Relaxed structures: P-421m BaTe3(101) on P63mc PbI2(0001) [4H polytype]

1 cell of BaTe3(101) on 4 of PbI2(0001), with [010] along [1-100]; the film is strained by +0.2% and −0.7% in the plane and +0.5% along its normal. The learned potential PET-MAD placed the film on the substrate, for up to three pairs of terminations. DFT then relaxed up to 6 Å on each side of the interface, with the rest of the substrate held and the rest of the film rigid, and the same atoms of each slab alone.

The interface (12 Ba, 32 I, 16 Pb and 36 Te atoms), relaxed in r2SCAN+rVV10:
96
Lattice="0 7.915 0 -9.1394 0 0 0 0 64" pbc="T T F"
I -4.572 2.634 6.967
I -0.002 2.634 6.967
I -6.857 6.591 6.967
I -2.287 6.591 6.967
Pb -6.855 1.314 8.852
Pb -2.286 1.314 8.852
Pb -4.57 5.272 8.852
Pb -0.001 5.272 8.852
I -6.858 3.953 10.73
I -2.289 3.953 10.73
I -4.574 7.91 10.73
I -0.004 7.91 10.73
I -6.855 1.319 14.058
I -2.285 1.319 14.058
I -4.57 5.277 14.058
I 0 5.277 14.058
Pb -4.57 2.638 15.94
Pb 0 2.638 15.94
Pb -6.855 6.596 15.94
Pb -2.285 6.596 15.94
I -4.57 0 17.821
I 0 0 17.821
I -6.855 3.957 17.821
I -2.285 3.957 17.821
I -4.57 2.638 21.119
I 0 2.638 21.119
I -6.855 6.596 21.119
I -2.285 6.596 21.119
Pb -6.855 1.319 23.001
Pb -2.285 1.319 23.001
Pb -4.57 5.277 23.001
Pb 0 5.277 23.001
I -4.57 0 24.882
I 0 0 24.882
I -6.855 3.957 24.882
I -2.285 3.957 24.882
I -2.246 1.356 27.968
I -4.795 5.396 28.232
I -6.918 1.01 28.312
I -8.837 5.243 28.326
Pb -4.634 2.643 29.741
Pb -2.224 6.565 29.692
Pb -9.111 2.511 29.922
Pb -6.838 6.414 30.973
I -4.184 0.171 31.753
I -2.374 4.022 31.755
I -0.295 7.91 31.916
I -6.805 3.376 32.025
Te -6.296 6.737 34.154
Ba -3.332 5.11 34.98
Te -3 1.162 35.381
Te -0.172 3.472 35.499
Te -0.872 7.398 35.982
Te -7.204 5.106 36.262
Ba -7.008 1.137 36.765
Te -3.765 2.711 37.545
Te -4.379 6.69 37.975
Ba -1.197 5.036 38.691
Te -0.954 1.081 39.225
Te -7.207 3.46 39.526
Te -7.875 7.397 39.844
Te -4.996 5.06 40.161
Ba -4.739 1.119 40.652
Te -1.592 2.717 41.419
Te -2.25 6.671 41.827
Ba -8.23 5.066 42.6
Te -7.937 1.104 43.102
Te -5.065 3.472 43.394
Te -5.721 7.397 43.733
Te -2.842 5.06 44.05
Ba -2.584 1.119 44.541
Te -8.578 2.717 45.307
Te -0.096 6.671 45.716
Ba -6.076 5.066 46.489
Te -5.783 1.104 46.991
Te -2.911 3.472 47.282
Te -3.566 7.397 47.622
Te -0.688 5.06 47.939
Ba -0.43 1.119 48.43
Te -6.423 2.717 49.196
Te -7.081 6.671 49.605
Ba -3.922 5.066 50.378
Te -3.629 1.104 50.88
Te -0.757 3.472 51.171
Te -1.412 7.397 51.511
Te -7.691 5.074 51.821
Ba -7.495 1.122 52.301
Te -4.295 2.805 53.009
Te -4.88 6.737 53.364
Ba -1.679 5.05 54.335
Te -1.495 1.259 54.859
Te -7.798 3.451 55.082
Te -8.48 7.486 55.509
Te -5.645 5.181 55.559
Ba -5.256 1.195 55.877
Te -2.365 2.709 57.059

The strained slab of P-421m BaTe3(101) alone (12 Ba and 36 Te atoms), relaxed in r2SCAN+rVV10:
48
Lattice="0 7.915 0 -9.1394 0 0 0 0 38.4" pbc="T T F"
Te -6.328 6.644 7.684
Ba -3.409 5.097 8.779
Te -3.074 1.142 9.096
Te -0.126 3.516 9.206
Te -0.913 7.394 9.579
Te -7.102 5.162 9.883
Ba -6.994 1.032 10.383
Te -3.76 2.696 11.282
Te -4.353 6.679 11.692
Ba -1.169 5.025 12.383
Te -0.948 1.063 12.917
Te -7.207 3.435 13.191
Te -7.882 7.362 13.536
Te -5.004 5.024 13.853
Ba -4.746 1.083 14.344
Te -1.6 2.682 15.11
Te -2.258 6.636 15.519
Ba -8.238 5.031 16.292
Te -7.945 1.069 16.794
Te -5.073 3.437 17.085
Te -5.728 7.362 17.425
Te -2.85 5.024 17.742
Ba -2.592 1.083 18.233
Te -8.585 2.682 18.999
Te -0.104 6.636 19.408
Ba -6.084 5.031 20.181
Te -5.791 1.069 20.682
Te -2.919 3.437 20.974
Te -3.574 7.362 21.314
Te -0.696 5.024 21.631
Ba -0.438 1.083 22.122
Te -6.431 2.682 22.888
Te -7.089 6.636 23.297
Ba -3.93 5.031 24.07
Te -3.637 1.069 24.571
Te -0.765 3.437 24.863
Te -1.42 7.362 25.203
Te -7.699 5.039 25.513
Ba -7.502 1.086 25.993
Te -4.303 2.77 26.701
Te -4.888 6.702 27.056
Ba -1.686 5.014 28.027
Te -1.503 1.224 28.551
Te -7.806 3.416 28.774
Te -8.487 7.45 29.201
Te -5.653 5.146 29.251
Ba -5.263 1.16 29.569
Te -2.373 2.674 30.751
